Relaxed point defects in Pd5Al2Si (Pbam)

Each is one defect in a periodic cell, named by the atoms that it adds and removes. Nearby atoms may have rearranged, and its site needn't be the most stable one. Unless it was free, the lattice is the bulk crystal's, which may come from another functional.

One interstitial F atom (Al16FPd40Si8), relaxed in LDA with the lattice free:
65
Lattice="-5.3256 0.0903 -8.1104 5.3256 -0.0901 -8.1105 -5.1534 -10.1911 0.0001" pbc="T T T"
Pd -3.434 -9.292 -14.192
Al -3.151 -6.833 -14.193
F -2.58 -5.083 -14.193
Al -2.009 -3.334 -14.193
Pd -1.727 -0.874 -14.194
Pd -5.158 -10.179 -12.168
Pd -1.902 -7.913 -12.175
Pd -4.554 -7.289 -12.214
Si 0.041 -5.191 -12.16
Si -5.201 -4.975 -12.16
Pd -0.607 -2.878 -12.213
Pd -3.259 -2.253 -12.176
Pd -2.581 -5.083 -11.829
Pd -3.419 -9.197 -10.164
Al -5.895 -8.655 -10.171
Pd -6.102 -6.109 -10.21
Pd 0.941 -4.058 -10.209
Al 0.733 -1.512 -10.171
Pd -1.742 -0.97 -10.163
Al -0.568 -8.745 -10.104
Al -3.255 -6.644 -10.107
Pd -0.776 -6.2 -10.067
Pd -4.385 -3.967 -10.066
Al -1.906 -3.523 -10.107
Al -4.592 -1.422 -10.104
Pd -4.547 -7.404 -8.2
Pd -0.614 -2.762 -8.2
Pd 0.17 -10.269 -8.108
Pd -5.158 -10.178 -8.137
Si -2.534 -10.209 -8.117
Pd -1.896 -7.924 -8.091
Pd -7.228 -7.824 -8.1
Pd 0.772 -7.379 -8.062
Si -5.285 -5.101 -8.115
Pd -2.58 -5.084 -8.095
Si 0.124 -5.066 -8.115
Pd -5.933 -2.788 -8.062
Pd 2.067 -2.344 -8.1
Pd -3.265 -2.243 -8.09
Si -2.63 0.042 -8.116
Pd -3.448 -9.147 -6.082
Al -5.94 -8.776 -6.082
Al -0.54 -8.688 -6.083
Al -3.266 -6.597 -6.083
Pd -5.838 -6.322 -6.082
Pd -0.808 -6.119 -6.082
Pd -4.352 -4.048 -6.083
Pd 0.678 -3.845 -6.083
Al -1.894 -3.571 -6.082
Al -4.62 -1.479 -6.082
Al 0.779 -1.391 -6.083
Pd -1.712 -1.02 -6.083
Pd -1.896 -7.924 -4.075
Pd -2.58 -5.083 -4.069
Pd -3.265 -2.243 -4.074
Pd -5.156 -10.18 -4.028
Si -2.53 -10.209 -4.049
Pd -4.547 -7.405 -3.965
Pd -0.614 -2.763 -3.965
Si -2.627 0.042 -4.048
Al -3.254 -6.644 -2.058
Al -1.906 -3.523 -2.058
Pd -3.418 -9.197 -2.002
Pd -1.741 -0.97 -2.001
Pd -2.58 -5.084 -0.336
